Relaxed structures from a DFT study of interstitial H in amorphous In-Ga oxide (In:Ga = 1:2)

They can include metastable forms and reference structures, such as a clean host or a free molecule. Learned potentials proposed many of the starting structures, and made any amorphous part.

A periodic cell (Ga48HIn24O108, charge -1), relaxed in r2SCAN:
181
Lattice="13.0356 0 0 0 13.0356 0 0 0 13.0356" pbc="T T T"
Ga 10.735 0.233 0.032
O 3.887 2.752 0.143
O 1.135 6.416 0.129
O 6.451 4.657 0.303
O 11.358 1.99 0.387
O 4.369 10.885 0.367
O 6.176 8.689 0.458
O 3.883 5.641 0.733
O 8.816 8.262 0.666
Ga 9.98 9.793 0.708
Ga 12.935 2.967 0.793
O 3.309 8.478 0.935
In 2.849 1.053 0.967
Ga 4.792 4.08 1.013
In 2.39 10.422 1.243
In 5.765 12.219 1.244
O 7.288 2.349 1.384
Ga 7.928 4.152 1.385
In 10.392 6.824 1.36
O 0.527 9.364 1.402
O 1.561 12.489 1.77
O 11.01 12.645 1.84
O 1.047 3.98 1.871
Ga 0.95 5.839 1.854
O 10.965 8.749 2.016
O 8.93 10.614 1.975
O 9.092 5.39 2.105
In 7.374 9.171 2.129
In 4.17 7.089 2.205
O 4.398 0.33 2.289
O 12.239 6.167 2.334
O 7.648 12.986 2.446
Ga 9.373 12.281 2.619
O 4.8 3.714 2.804
O 6.126 10.806 2.784
In 12.816 12.855 2.834
O 12.553 1.942 2.866
Ga 12.502 9.194 2.918
O 2.322 1.78 3.015
O 5.937 6.161 3.023
O 2.316 6.349 3.007
Ga 7.706 1.799 3.129
O 2.972 10.634 3.269
O 7.574 3.817 3.404
Ga 1.042 3.06 3.485
O 5.007 8.443 3.548
O 9.546 1.599 3.569
In 2.833 12.667 3.597
O 12.576 10.904 3.673
Ga 4.63 10.161 3.761
Ga 11.162 2.586 4.045
Ga 8.847 5.21 3.992
O 7.802 8.317 3.959
Ga 5.95 4.611 4.083
In 3.981 2.419 4.219
O 10.028 6.703 4.22
In 12.058 6.132 4.423
O 12.92 8.106 4.367
In 6.858 12.09 4.397
O 12.653 3.902 4.458
Ga 6.23 7.361 4.494
O 9.278 12.159 4.474
O 6.675 1.12 4.575
Ga 2.702 5.648 4.679
O 2.303 3.808 4.795
O 10.072 4.005 4.766
O 0.99 12.829 4.786
Ga 9.348 8.228 4.969
O 7.342 5.824 5.19
O 4.331 6.178 5.237
O 3.556 0.644 5.28
O 5.091 11.09 5.266
Ga 0.352 11.153 5.307
Ga 9.439 0.764 5.427
O 5.355 3.442 5.429
O 10.48 9.61 5.399
O 11.23 1.32 5.513
O 1.181 6.15 5.622
O 7.582 10.576 5.678
O 1.544 9.869 5.8
Ga 1.01 8.029 5.932
Ga 9.342 10.973 6.066
O 5.941 8.16 6.231
Ga 1.968 0.735 6.32
O 8.547 2.186 6.286
In 0.513 4.221 6.359
O 11.7 5.612 6.417
In 6.472 2.087 6.536
O 0.683 2.023 6.593
Ga 9.714 3.553 6.555
Ga 6.044 10.015 6.607
O 2.852 8.056 6.737
O 9.068 7.589 6.78
O 12.329 11.276 6.806
Ga 4.468 7.14 6.945
O 9.315 12.628 6.939
Ga 7.429 6.157 7.099
Ga 12.048 1.5 7.168
O 8.903 4.988 7.35
Ga 10.322 6.283 7.345
O 12.654 8.23 7.31
Ga 11.469 9.68 7.262
Ga 2.727 9.887 7.266
O 2.089 12.108 7.286
O 6.203 0.182 7.394
O 5.648 5.734 7.527
O 3.232 1.504 7.616
O 11.171 3.1 7.626
O 4.469 10.502 7.699
In 4.2 12.674 7.735
O 9.739 10.079 7.803
O 0.723 4.36 8.344
O 7.077 10.156 8.265
O 6.334 3.146 8.436
Ga 8.47 8.829 8.42
In 7.951 12.58 8.501
O 3.311 4.361 8.641
In 0.399 11.688 8.637
O 12.152 0.515 8.708
O 7.532 7.192 8.72
Ga 5.137 4.518 8.826
O 4.631 7.899 8.809
O 1.914 9.685 8.948
Ga 2.884 2.562 8.997
O 8.688 1.516 9.1
O 10.808 6.112 9.1
In 11.898 4.272 9.305
O 12.101 10.084 9.255
O 1.965 7.069 9.431
In 0.247 8.254 9.369
Ga 1.786 5.243 9.638
Ga 7.681 2.896 9.713
In 5.562 10.562 9.751
O 4.272 12.34 9.811
Ga 6.044 7.272 9.873
Ga 3.198 8.404 9.912
In 10.463 0.91 10.043
O 9.42 8.545 10.023
O 9.471 12.02 10.084
O 1.455 12.44 10.215
O 1.506 2.56 10.256
O 6.845 12.236 10.282
O 4.101 2.398 10.405
O 8.295 4.516 10.386
O 5.615 5.486 10.37
O 0.052 5.491 10.493
O 11.073 2.894 10.629
In 9.45 6.497 10.609
In 10.441 10.252 10.58
O 6.307 8.877 10.81
O 3.831 10.001 10.912
In 5.223 0.738 11.101
In 0.519 0.972 11.136
Ga 2.822 11.626 11.211
O 6.722 2.372 11.256
O 2.623 4.841 11.308
O 13.002 8.109 11.439
O 11.789 0.029 11.524
O 3.821 7.588 11.53
Ga 6.963 5.03 11.601
O 7.658 6.786 11.628
Ga 8.198 12.144 11.64
Ga 2.814 3.039 11.674
O 9.162 0.888 11.982
Ga 12.618 6.216 12.079
O 8.512 10.312 12.095
O 3.415 0.125 12.181
Ga 7.568 8.607 12.216
O 10.774 6.548 12.311
O 1.543 10.648 12.321
Ga 10.656 3.393 12.374
Ga 2.861 6.315 12.412
O 11.326 10.097 12.491
Ga 0.083 9.524 12.626
O 6.737 0.06 12.681
Ga 7.771 1.869 12.708
Ga 4.505 9.114 12.651
O 1.239 2.03 12.859
O 8.92 3.577 12.878
O 12.117 4.402 12.937
H 9.728 11.977 13.031

A periodic cell (Ga48HIn24O108, charge -1), relaxed in HSE06:
181
Lattice="13.0356 0 0 0 13.0356 0 0 0 13.0356" pbc="T T T"
Ga 10.851 0.207 0.058
O 3.925 2.761 0.143
O 1.133 6.384 0.135
O 6.463 4.661 0.303
O 4.28 10.959 0.301
O 11.424 1.999 0.404
O 6.19 8.817 0.419
O 8.824 8.32 0.646
Ga 10.014 9.862 0.648
Ga 12.964 3.032 0.705
O 3.894 5.659 0.742
In 2.853 1.087 0.98
Ga 4.803 4.097 1.03
O 3.348 8.544 1.005
In 5.724 12.185 1.25
In 10.371 6.87 1.34
In 2.351 10.456 1.261
O 7.206 2.337 1.412
Ga 7.923 4.128 1.391
O 0.53 9.337 1.384
O 1.528 12.527 1.767
O 0.966 3.993 1.896
Ga 0.908 5.852 1.864
O 8.944 10.687 1.912
O 10.978 12.757 1.923
O 10.946 8.794 2.001
O 9.087 5.401 2.074
In 7.439 9.228 2.08
In 4.125 7.095 2.238
O 4.378 0.326 2.259
O 12.209 6.219 2.328
O 7.598 12.974 2.454
Ga 9.35 12.325 2.642
O 4.767 3.758 2.826
O 6.097 10.764 2.765
Ga 12.494 9.189 2.898
In 12.806 12.861 2.873
O 2.309 1.821 2.995
O 12.527 1.908 2.995
O 5.914 6.203 3.017
O 2.282 6.338 3.01
Ga 7.651 1.794 3.145
O 2.973 10.7 3.258
O 7.543 3.845 3.386
Ga 0.972 3.052 3.497
O 9.479 1.612 3.593
In 2.825 12.722 3.585
O 4.863 8.413 3.666
O 12.615 10.892 3.658
Ga 4.599 10.154 3.766
O 7.795 8.351 3.912
Ga 8.83 5.216 3.964
Ga 11.112 2.579 4.066
Ga 5.92 4.655 4.099
In 3.906 2.504 4.248
O 9.999 6.713 4.203
In 12.024 6.152 4.413
O 12.913 8.109 4.356
In 6.855 12.054 4.384
O 12.603 3.951 4.463
Ga 6.241 7.405 4.459
O 9.242 12.162 4.485
O 6.754 1.072 4.647
Ga 2.658 5.641 4.684
O 2.24 3.812 4.793
O 10.023 4.002 4.771
O 1.001 12.818 4.784
Ga 9.328 8.235 4.958
O 7.33 5.851 5.166
O 4.31 6.078 5.24
O 3.53 0.705 5.254
Ga 0.393 11.137 5.291
O 5.106 11.081 5.255
Ga 9.354 0.779 5.434
O 5.372 3.417 5.415
O 10.454 9.616 5.393
O 11.146 1.337 5.534
O 1.156 6.152 5.631
O 7.577 10.543 5.66
O 1.57 9.855 5.814
Ga 1.003 8.025 5.918
Ga 9.316 10.973 6.076
O 5.942 8.135 6.22
Ga 1.965 0.749 6.319
O 8.522 2.191 6.365
In 0.441 4.244 6.365
O 11.677 5.654 6.407
O 0.662 2.028 6.543
In 6.448 2.09 6.564
Ga 9.695 3.556 6.561
Ga 6.042 9.995 6.597
O 2.87 8.022 6.699
O 9.07 7.596 6.768
O 12.338 11.257 6.763
Ga 4.47 7.097 6.905
O 9.246 12.626 6.936
Ga 12.034 1.52 7.132
Ga 7.423 6.162 7.074
Ga 11.47 9.677 7.225
O 8.888 4.998 7.337
O 12.667 8.243 7.298
Ga 2.761 9.827 7.268
O 2.077 12.136 7.285
Ga 10.3 6.278 7.359
O 6.164 0.227 7.476
O 5.654 5.726 7.53
O 3.231 1.493 7.63
O 11.182 3.131 7.607
O 4.467 10.516 7.689
O 9.752 10.077 7.796
In 4.171 12.668 7.798
O 7.057 10.096 8.238
O 0.717 4.316 8.343
Ga 8.474 8.826 8.4
O 6.372 3.166 8.475
In 7.962 12.683 8.525
O 12.124 0.492 8.629
In 0.364 11.728 8.582
O 3.335 4.353 8.655
O 7.554 7.176 8.697
Ga 5.159 4.522 8.848
O 4.625 7.884 8.789
O 1.976 9.63 8.948
Ga 2.916 2.565 9.004
O 10.787 6.077 9.11
O 8.743 1.525 9.207
O 12.13 10.092 9.222
In 11.89 4.249 9.32
In 0.298 8.284 9.329
O 1.97 7.034 9.394
Ga 1.779 5.224 9.623
In 5.591 10.545 9.733
Ga 7.701 2.905 9.776
Ga 6.061 7.289 9.807
Ga 3.209 8.36 9.912
O 4.306 12.323 9.862
O 9.423 8.556 10.003
In 10.563 0.898 10.052
O 9.529 12.05 10.1
O 6.882 12.196 10.248
O 1.474 12.321 10.174
O 1.564 2.503 10.27
O 4.155 2.412 10.402
O 5.63 5.53 10.373
O 8.291 4.522 10.467
O 0.064 5.42 10.501
In 10.465 10.254 10.529
O 10.973 2.917 10.621
In 9.478 6.526 10.629
O 6.355 8.864 10.758
O 3.879 9.976 10.899
In 5.199 0.738 11.129
In 0.769 0.855 11.236
Ga 2.845 11.563 11.222
O 6.769 2.271 11.278
O 2.637 4.834 11.296
O 0.086 8.05 11.386
O 11.914 0.151 11.518
Ga 6.959 5.111 11.624
O 3.763 7.611 11.571
Ga 8.186 12.127 11.607
Ga 2.861 3.045 11.668
O 7.713 6.817 11.667
Ga 12.63 6.215 12.05
O 3.228 0.196 12.114
O 8.536 10.354 12.091
O 9.139 0.678 12.225
Ga 7.576 8.649 12.191
O 10.801 6.592 12.309
O 1.55 10.617 12.325
Ga 10.648 3.36 12.388
Ga 2.853 6.286 12.415
O 11.357 9.875 12.382
Ga 0.125 9.447 12.593
O 6.63 0.012 12.661
Ga 4.474 9.149 12.67
Ga 7.753 1.792 12.774
O 1.295 2.099 12.87
O 8.929 3.446 12.948
O 12.082 4.425 12.898
H 10.264 11.743 12.953

A periodic cell (Ga48HIn24O108, charge -1), relaxed in r2SCAN:
181
Lattice="13.0356 0 0 0 13.0356 0 0 0 13.0356" pbc="T T T"
O 3.943 2.744 0.13
O 1.15 6.423 0.101
O 11.503 2.095 0.327
O 6.476 4.66 0.318
O 6.206 8.768 0.441
O 4.332 10.907 0.414
Ga 0.024 3.092 0.566
O 3.89 5.628 0.737
O 8.827 8.301 0.668
Ga 9.986 9.832 0.76
In 2.867 1.053 0.949
Ga 4.816 4.075 1.021
O 3.328 8.488 0.995
In 2.358 10.406 1.297
In 5.761 12.199 1.294
O 7.26 2.33 1.395
Ga 7.943 4.106 1.378
In 10.367 6.857 1.374
O 0.509 9.306 1.405
H 11.06 12.246 1.494
O 1.001 3.982 1.842
Ga 0.944 5.862 1.828
O 1.591 12.486 1.767
O 8.81 10.736 1.856
O 9.106 5.351 2.085
O 10.918 8.797 2.1
In 7.36 9.228 2.127
In 4.167 7.065 2.232
O 4.412 0.371 2.29
O 12.229 6.193 2.287
O 11.001 12.117 2.506
O 7.496 13.007 2.497
Ga 9.19 12.326 2.741
O 4.774 3.767 2.822
O 6.075 10.792 2.875
O 2.308 1.783 2.969
O 12.518 1.828 2.978
O 5.968 6.192 3.002
O 2.3 6.33 3
Ga 12.516 9.173 2.957
In 12.913 12.801 2.956
Ga 7.615 1.815 3.172
O 2.952 10.641 3.315
Ga 0.977 3.013 3.444
O 7.528 3.815 3.41
O 9.475 1.506 3.557
In 2.876 12.683 3.585
O 4.92 8.401 3.654
O 12.903 10.794 3.734
Ga 4.584 10.127 3.833
O 7.817 8.344 3.933
Ga 11.109 2.515 4.035
Ga 8.825 5.177 3.973
Ga 5.9 4.665 4.131
In 3.978 2.427 4.193
O 10.012 6.675 4.183
O 12.608 3.901 4.415
In 12.037 6.081 4.383
O 12.892 8.045 4.394
Ga 6.272 7.383 4.473
In 6.735 12.104 4.53
O 6.565 1.146 4.605
O 9.03 12.153 4.577
Ga 2.693 5.587 4.655
O 2.26 3.763 4.756
O 10.024 3.938 4.751
O 1.056 12.827 4.83
Ga 9.365 8.212 4.944
O 7.341 5.828 5.172
O 4.35 6.058 5.203
O 3.586 0.662 5.261
O 10.457 9.622 5.387
O 5.022 11.047 5.359
Ga 0.554 11.112 5.39
Ga 9.392 0.724 5.497
O 11.178 1.277 5.52
O 5.323 3.451 5.451
O 1.183 6.101 5.602
O 7.524 10.512 5.733
Ga 0.992 7.953 5.939
O 1.661 9.754 5.871
Ga 9.28 10.919 6.118
Ga 2.005 0.772 6.315
O 8.503 2.149 6.318
In 0.487 4.202 6.326
O 5.957 8.088 6.255
O 11.68 5.591 6.391
O 0.694 2.042 6.554
In 6.409 2.089 6.566
Ga 9.689 3.517 6.553
O 9.046 7.557 6.74
Ga 6.029 9.938 6.668
O 2.872 7.872 6.794
O 12.406 11.201 6.798
Ga 4.501 7.019 6.935
O 9.362 12.576 7.007
Ga 12.07 1.491 7.123
Ga 7.457 6.185 7.082
O 8.891 4.962 7.337
Ga 10.304 6.265 7.314
O 12.667 8.183 7.324
Ga 11.493 9.646 7.25
Ga 2.804 9.67 7.337
O 2.078 12.148 7.258
O 6.193 0.128 7.351
O 5.699 5.685 7.529
O 3.308 1.509 7.59
O 11.172 3.082 7.604
In 4.177 12.609 7.716
O 9.76 10.006 7.817
O 4.47 10.423 7.758
O 0.713 4.404 8.311
O 7.085 10.147 8.305
O 6.338 3.115 8.484
Ga 8.464 8.835 8.492
In 7.929 12.574 8.497
O 12.206 0.492 8.637
O 3.344 4.385 8.626
In 0.44 11.634 8.62
O 7.57 7.178 8.743
O 4.671 7.865 8.844
Ga 5.17 4.513 8.857
Ga 2.96 2.578 8.957
O 1.939 9.636 8.981
O 8.679 1.503 9.119
O 10.76 6.135 9.078
In 11.889 4.314 9.271
O 12.12 10.045 9.255
In 0.259 8.19 9.388
O 2.015 7.062 9.504
Ga 1.792 5.235 9.617
Ga 7.695 2.889 9.76
In 5.554 10.562 9.773
O 4.277 12.33 9.801
In 10.494 0.9 9.921
Ga 6.089 7.279 9.919
Ga 3.251 8.373 9.969
O 9.468 12.015 10.05
O 9.373 8.583 10.124
O 1.548 2.605 10.154
O 1.492 12.388 10.195
O 6.827 12.248 10.268
O 4.144 2.409 10.395
O 8.296 4.514 10.437
O 5.62 5.485 10.394
O 0.025 5.636 10.396
O 11.009 2.929 10.561
In 9.436 6.509 10.616
In 10.476 10.273 10.586
O 6.375 8.916 10.801
In 0.599 0.999 10.988
O 3.85 9.99 10.96
In 5.232 0.727 11.109
Ga 2.827 11.605 11.246
O 11.843 0.121 11.334
O 6.791 2.289 11.293
O 2.6 4.829 11.302
O 12.957 8.156 11.456
Ga 6.96 5.052 11.629
O 7.632 6.814 11.631
O 3.879 7.583 11.588
Ga 8.156 12.132 11.6
Ga 2.857 3.034 11.657
Ga 12.611 6.286 12.04
O 9.203 0.645 12.15
O 8.586 10.401 12.14
O 3.409 0.133 12.158
Ga 7.617 8.664 12.208
Ga 10.675 3.434 12.318
O 10.748 6.58 12.318
Ga 2.881 6.295 12.406
O 1.548 10.645 12.355
O 11.319 10.173 12.532
Ga 0.068 9.558 12.648
O 6.7 0.013 12.689
O 1.346 2.085 12.727
Ga 4.5 9.137 12.71
Ga 7.813 1.756 12.765
O 12.17 4.478 12.756
O 8.961 3.456 12.908
Ga 10.975 0.299 12.983

A periodic cell (Ga48HIn24O108, charge -1), relaxed in HSE06:
181
Lattice="13.0356 0 0 0 13.0356 0 0 0 13.0356" pbc="T T T"
O 3.979 2.744 0.13
O 1.141 6.409 0.11
O 6.481 4.656 0.317
O 4.268 10.979 0.317
O 11.504 2.096 0.369
O 6.207 8.855 0.416
Ga 13.033 3.125 0.587
O 3.89 5.64 0.749
O 8.817 8.305 0.678
Ga 9.995 9.824 0.709
In 2.869 1.093 0.976
Ga 4.822 4.088 1.032
O 3.374 8.555 1.047
In 2.335 10.439 1.291
In 5.733 12.174 1.279
O 7.245 2.313 1.401
Ga 7.943 4.088 1.378
In 10.363 6.856 1.36
O 0.518 9.293 1.377
H 11.089 12.198 1.554
Ga 0.915 5.878 1.843
O 8.835 10.749 1.81
O 1.59 12.519 1.767
O 0.953 4.01 1.88
O 9.102 5.355 2.073
O 10.929 8.8 2.055
In 7.398 9.243 2.102
In 4.136 7.075 2.248
O 4.396 0.356 2.257
O 12.212 6.229 2.306
O 7.467 12.981 2.489
O 10.981 12.188 2.554
Ga 9.17 12.323 2.734
O 4.766 3.767 2.829
O 6.059 10.756 2.832
Ga 12.52 9.164 2.925
In 12.916 12.819 2.937
O 2.297 1.818 2.977
O 12.506 1.836 3.02
O 5.935 6.204 3.007
O 2.28 6.344 3.007
Ga 7.589 1.799 3.171
O 2.968 10.691 3.284
O 7.519 3.822 3.392
Ga 0.94 3.029 3.466
O 9.438 1.514 3.559
In 2.881 12.719 3.583
O 4.848 8.379 3.709
O 12.913 10.793 3.682
Ga 4.57 10.115 3.815
O 7.802 8.349 3.911
Ga 11.076 2.513 4.035
Ga 8.818 5.179 3.96
Ga 5.898 4.667 4.123
In 3.907 2.506 4.234
O 9.993 6.678 4.19
O 12.582 3.928 4.436
In 12.018 6.106 4.392
O 12.893 8.058 4.385
Ga 6.259 7.395 4.46
In 6.735 12.068 4.496
O 9.008 12.145 4.565
O 6.644 1.097 4.652
O 9.999 3.936 4.748
Ga 2.66 5.613 4.667
O 2.224 3.794 4.764
O 1.063 12.814 4.811
Ga 9.339 8.21 4.948
O 3.565 0.715 5.246
O 7.332 5.836 5.16
O 4.327 6.02 5.215
O 5.035 11.035 5.327
Ga 0.55 11.1 5.343
O 5.35 3.426 5.434
O 10.425 9.623 5.38
Ga 9.332 0.733 5.476
O 11.118 1.292 5.511
O 1.164 6.116 5.625
O 7.513 10.494 5.713
Ga 0.989 7.972 5.937
O 1.662 9.768 5.874
Ga 9.252 10.924 6.117
O 5.946 8.078 6.243
Ga 2.002 0.77 6.316
In 0.442 4.223 6.345
O 8.492 2.154 6.355
O 11.674 5.626 6.392
O 0.681 2.038 6.506
In 6.403 2.081 6.58
Ga 9.684 3.513 6.55
Ga 6.022 9.93 6.656
O 12.402 11.198 6.744
O 9.058 7.562 6.75
O 2.88 7.888 6.764
Ga 4.492 7.008 6.911
O 9.288 12.581 6.983
Ga 12.055 1.51 7.072
Ga 7.442 6.16 7.07
Ga 11.486 9.659 7.209
O 8.887 4.964 7.316
Ga 10.295 6.251 7.337
O 12.673 8.214 7.319
Ga 2.819 9.676 7.33
O 2.077 12.166 7.271
O 6.16 0.179 7.451
O 5.686 5.681 7.535
O 3.287 1.496 7.621
O 11.187 3.106 7.579
O 9.765 10.023 7.802
O 4.473 10.458 7.75
In 4.156 12.624 7.81
O 0.72 4.331 8.329
O 7.067 10.063 8.277
Ga 8.48 8.805 8.44
O 12.135 0.463 8.537
O 6.373 3.137 8.498
In 7.957 12.672 8.53
In 0.369 11.724 8.568
O 3.355 4.367 8.656
O 7.582 7.147 8.72
O 4.652 7.847 8.822
Ga 5.18 4.509 8.875
Ga 2.966 2.571 8.989
O 2.005 9.591 8.989
O 10.76 6.075 9.091
O 8.744 1.525 9.173
O 12.139 10.087 9.225
In 11.894 4.273 9.293
In 0.305 8.276 9.358
O 1.981 7.036 9.482
Ga 1.778 5.218 9.623
Ga 7.718 2.896 9.789
Ga 6.094 7.279 9.845
In 5.607 10.539 9.765
In 10.587 0.92 9.94
O 4.328 12.316 9.878
Ga 3.247 8.335 9.955
O 9.424 8.557 10.047
O 9.546 12.053 10.081
O 1.513 12.273 10.146
O 1.601 2.514 10.225
O 6.895 12.189 10.255
O 4.194 2.417 10.403
O 0.043 5.514 10.45
O 5.637 5.517 10.395
O 8.29 4.521 10.474
In 10.479 10.257 10.532
O 10.938 2.957 10.569
In 9.469 6.514 10.627
O 6.394 8.87 10.771
O 3.901 9.964 10.933
In 5.226 0.735 11.141
In 0.886 0.843 11.2
Ga 2.856 11.539 11.241
O 11.978 0.244 11.331
O 6.831 2.222 11.292
O 2.626 4.825 11.299
O 12.995 8.133 11.412
Ga 6.968 5.103 11.642
O 3.805 7.603 11.614
Ga 8.203 12.115 11.599
Ga 2.894 3.043 11.664
O 7.702 6.819 11.671
Ga 12.614 6.274 12.029
O 3.185 0.209 12.089
O 8.608 10.365 12.102
Ga 7.608 8.659 12.201
O 9.213 0.559 12.277
Ga 10.668 3.399 12.342
O 10.773 6.632 12.318
O 1.552 10.621 12.346
Ga 2.866 6.273 12.413
O 11.326 10.126 12.47
Ga 0.074 9.527 12.618
Ga 4.481 9.163 12.704
O 6.638 13.02 12.668
Ga 7.83 1.722 12.785
O 1.367 2.157 12.816
O 12.109 4.497 12.807
O 8.957 3.412 12.933
Ga 11.106 0.258 12.991

A periodic cell (Ga48HIn24O108, charge -1), relaxed in r2SCAN:
181
Lattice="13.0356 0 0 0 13.0356 0 0 0 13.0356" pbc="T T T"
O 3.948 2.736 0.117
O 1.143 6.463 0.102
Ga 10.983 0.464 0.269
O 11.469 2.226 0.349
O 6.449 4.648 0.346
O 4.36 10.875 0.376
O 6.188 8.712 0.483
Ga 0.063 3.137 0.562
O 3.888 5.637 0.713
O 8.817 8.266 0.673
Ga 9.971 9.805 0.723
In 2.837 1.063 0.946
O 3.318 8.474 0.922
Ga 4.777 4.066 1.037
In 2.402 10.401 1.262
In 5.738 12.194 1.286
O 7.2 2.307 1.431
Ga 7.906 4.092 1.416
In 10.352 6.819 1.358
O 0.53 9.332 1.425
Ga 0.941 5.893 1.832
O 1.601 12.463 1.795
O 1.009 4.017 1.868
O 10.902 12.619 1.874
O 10.956 8.748 1.998
O 8.916 10.664 1.962
O 9.082 5.35 2.104
In 7.381 9.204 2.134
In 4.178 7.087 2.192
O 4.388 0.349 2.287
O 12.219 6.188 2.305
O 7.543 12.966 2.502
Ga 9.28 12.325 2.684
O 4.744 3.757 2.84
O 6.088 10.769 2.837
In 12.821 12.805 2.801
Ga 12.487 9.164 2.926
O 2.291 1.791 2.978
O 12.507 1.838 2.957
O 5.94 6.173 3.018
O 2.309 6.367 2.991
Ga 7.626 1.791 3.184
O 2.962 10.623 3.289
Ga 0.963 3.02 3.448
O 7.522 3.807 3.422
O 9.476 1.548 3.565
O 4.901 8.397 3.644
In 2.836 12.668 3.585
O 12.556 10.882 3.66
Ga 4.596 10.129 3.821
O 7.779 8.319 3.947
Ga 11.11 2.54 4.038
Ga 8.814 5.184 3.997
Ga 5.897 4.641 4.132
In 3.921 2.444 4.232
O 9.996 6.686 4.224
O 12.603 3.901 4.428
In 12.034 6.104 4.405
O 12.884 8.085 4.375
Ga 6.221 7.36 4.493
In 6.819 12.058 4.465
O 9.213 12.133 4.528
O 6.695 1.089 4.67
Ga 2.688 5.633 4.652
O 2.249 3.802 4.763
O 10.022 3.959 4.766
O 1 12.782 4.792
Ga 9.308 8.214 4.973
O 7.321 5.81 5.196
O 4.334 6.084 5.244
O 3.559 0.644 5.256
Ga 0.368 11.104 5.287
O 5.072 11.061 5.325
O 5.338 3.412 5.45
O 10.443 9.58 5.436
Ga 9.387 0.74 5.473
O 11.173 1.298 5.499
O 1.166 6.132 5.599
O 7.565 10.522 5.72
O 1.57 9.818 5.768
Ga 1.005 7.996 5.931
Ga 9.314 10.933 6.129
Ga 1.981 0.701 6.312
In 0.511 4.192 6.329
O 5.949 8.107 6.255
O 8.553 2.162 6.38
O 11.663 5.591 6.406
O 0.71 2.019 6.52
In 6.463 2.103 6.591
Ga 9.734 3.539 6.576
O 2.874 8.015 6.731
Ga 6.038 9.959 6.657
O 8.984 7.576 6.771
O 12.362 11.166 6.79
Ga 4.472 7.088 6.959
O 9.316 12.589 6.985
Ga 12.079 1.474 7.091
Ga 7.426 6.165 7.114
Ga 2.735 9.854 7.249
Ga 10.286 6.305 7.3
O 12.657 8.161 7.305
Ga 11.477 9.616 7.279
O 2.138 12.078 7.271
O 8.903 4.977 7.364
O 6.244 0.197 7.465
O 3.274 1.488 7.59
O 11.227 3.091 7.605
O 5.662 5.707 7.553
O 4.465 10.48 7.731
In 4.232 12.657 7.729
O 9.749 10.02 7.871
O 0.718 4.417 8.317
O 7.046 10.089 8.304
O 12.182 0.367 8.508
O 6.414 3.149 8.516
Ga 8.433 8.82 8.487
O 3.349 4.355 8.624
In 0.452 11.602 8.607
In 8.031 12.683 8.584
O 7.545 7.155 8.795
O 4.661 7.918 8.824
Ga 5.173 4.498 8.874
O 1.876 9.667 8.909
Ga 2.953 2.544 8.979
O 10.756 6.263 9.063
O 8.833 1.534 9.242
In 11.879 4.418 9.239
O 12.114 9.993 9.258
O 2.034 7.076 9.417
In 0.215 8.102 9.378
Ga 1.829 5.245 9.597
Ga 7.769 2.904 9.807
In 5.535 10.584 9.759
O 4.289 12.371 9.819
Ga 6.033 7.302 9.941
Ga 3.205 8.439 9.899
In 10.711 1.025 10.052
O 1.568 2.556 10.183
O 9.28 8.6 10.173
O 9.575 12.098 10.224
O 1.374 12.437 10.244
O 0.032 5.761 10.345
O 6.896 12.199 10.285
O 4.184 2.433 10.399
O 5.553 5.506 10.413
O 8.224 4.556 10.505
In 10.467 10.241 10.549
O 10.782 3.273 10.554
In 9.363 6.489 10.583
O 6.265 8.944 10.878
O 3.764 10.033 10.915
In 0.328 1.044 11.002
In 5.248 0.745 11.134
Ga 2.775 11.673 11.219
O 6.892 2.197 11.313
O 2.567 4.839 11.302
O 3.845 7.603 11.521
O 12.895 8.169 11.471
Ga 2.825 3.021 11.648
O 7.571 6.839 11.635
Ga 6.876 5.098 11.664
Ga 8.186 12.097 11.667
Ga 12.601 6.301 12.033
O 3.441 0.122 12.188
Ga 7.585 8.652 12.23
O 8.565 10.37 12.227
Ga 10.648 3.614 12.345
O 10.696 6.492 12.294
Ga 2.872 6.32 12.389
O 1.457 10.719 12.379
O 11.315 10.255 12.526
O 9.277 0.46 12.556
Ga 4.522 9.122 12.64
O 1.36 2.144 12.735
Ga 0.045 9.531 12.674
O 6.723 13.022 12.699
Ga 7.845 1.712 12.845
O 12.228 4.527 12.763
H 0.012 12.026 12.781
O 12.675 12.924 12.812
O 8.959 3.407 12.996
